Relaxed structures from a DFT study of SiCH3 adsorbed on Si-terminated ZrSi2(021) (axes c < a < b)

They can include metastable forms and reference structures, such as a clean host or a free molecule. Learned potentials proposed many of the starting structures, and made any amorphous part.

A slab (CH3Si37Zr18), relaxed in rev-vdW-DF2 with the first 30 atoms held:
59
Lattice="9.9472 0 0 -3.7619 9.2084 0 0 0 25" pbc="T T F"
Si 2.498 0.55 6
Si 4.559 3.619 6
Si 6.621 6.689 6
Si 7.399 1.712 6.352
Si -0.487 4.781 6.352
Si 1.575 7.851 6.352
Zr 9.669 0.187 7.045
Zr 1.783 3.256 7.045
Zr 3.845 6.326 7.045
Zr 4.782 1.242 7.301
Zr 6.844 4.311 7.301
Zr -1.041 7.381 7.301
Si -0.833 2.787 7.994
Si 1.229 5.856 7.994
Si 3.291 8.926 7.994
Si 2.007 0.879 8.345
Si 4.068 3.949 8.345
Si 6.13 7.018 8.345
Si 5.917 2.707 9.291
Si -1.969 5.777 9.291
Si 0.093 8.846 9.291
Si 8.756 0.8 9.642
Si 0.871 3.869 9.642
Si 2.932 6.939 9.642
Zr 3.141 2.345 10.335
Zr 5.202 5.414 10.335
Zr -2.683 8.484 10.335
Zr 6.14 0.33 10.591
Zr 8.202 3.4 10.591
Zr 0.316 6.469 10.591
Si 0.515 1.885 11.272
Si 2.58 4.948 11.294
Si 4.636 8.019 11.272
Si 5.393 3.059 11.67
Si -2.488 6.134 11.654
Si -0.434 9.192 11.654
Si 7.201 1.844 12.642
Si -0.668 4.907 12.585
Si 1.39 7.971 12.585
Si 2.242 2.917 12.974
Si 4.333 6.031 12.974
Si -3.577 9.085 12.978
Zr 4.524 1.375 13.647
Zr 6.622 4.5 13.647
Zr -1.284 7.544 13.646
Zr 1.641 5.58 13.849
Zr -0.381 2.504 13.853
Zr 3.723 8.615 13.854
Si 1.792 0.989 14.51
Si 3.823 4.116 14.465
Si 5.948 7.176 14.51
Si -0.857 5.03 14.927
Si 1.205 8.1 14.927
Si 7.07 1.934 15.011
Si 5.284 3.123 15.864
C 5.163 3.204 17.748
H 4.259 3.759 18.032
H 5.108 2.189 18.167
H 6.043 3.715 18.163

A slab (CH3Si37Zr18), relaxed in rev-vdW-DF2 with the first 30 atoms held:
59
Lattice="9.9472 0 0 -3.7619 9.2084 0 0 0 25" pbc="T T F"
Si 2.498 0.55 6
Si 4.559 3.619 6
Si 6.621 6.689 6
Si 7.399 1.712 6.352
Si -0.487 4.781 6.352
Si 1.575 7.851 6.352
Zr 9.669 0.187 7.045
Zr 1.783 3.256 7.045
Zr 3.845 6.326 7.045
Zr 4.782 1.242 7.301
Zr 6.844 4.311 7.301
Zr -1.041 7.381 7.301
Si -0.833 2.787 7.994
Si 1.229 5.856 7.994
Si 3.291 8.926 7.994
Si 2.007 0.879 8.345
Si 4.068 3.949 8.345
Si 6.13 7.018 8.345
Si 5.917 2.707 9.291
Si -1.969 5.777 9.291
Si 0.093 8.846 9.291
Si 8.756 0.8 9.642
Si 0.871 3.869 9.642
Si 2.932 6.939 9.642
Zr 3.141 2.345 10.335
Zr 5.202 5.414 10.335
Zr -2.683 8.484 10.335
Zr 6.14 0.33 10.591
Zr 8.202 3.4 10.591
Zr 0.316 6.469 10.591
Si 0.508 1.89 11.261
Si 2.57 4.955 11.287
Si 4.628 8.023 11.261
Si 5.402 3.053 11.672
Si -2.466 6.107 11.654
Si -0.401 9.182 11.654
Si 7.235 1.822 12.608
Si -0.658 4.884 12.612
Si 1.415 7.971 12.612
Si -3.554 9.069 12.838
Si 2.254 2.964 13.04
Si 4.294 6 13.04
Zr -1.26 7.528 13.639
Zr 4.562 1.397 13.663
Zr 6.617 4.456 13.663
Zr -0.403 2.429 13.837
Zr 3.784 8.662 13.837
Zr 1.667 5.562 13.879
Si 1.855 0.914 14.454
Si 6.041 7.145 14.455
Si 3.886 4.071 14.561
Si 6.97 2 14.96
Si -0.846 5.008 14.953
Si 1.23 8.098 14.953
Si 9.844 0.07 15.6
C 9.733 0.147 17.489
H -0.218 1.194 17.825
H 5.047 8.867 17.834
H -3.114 8.842 17.941
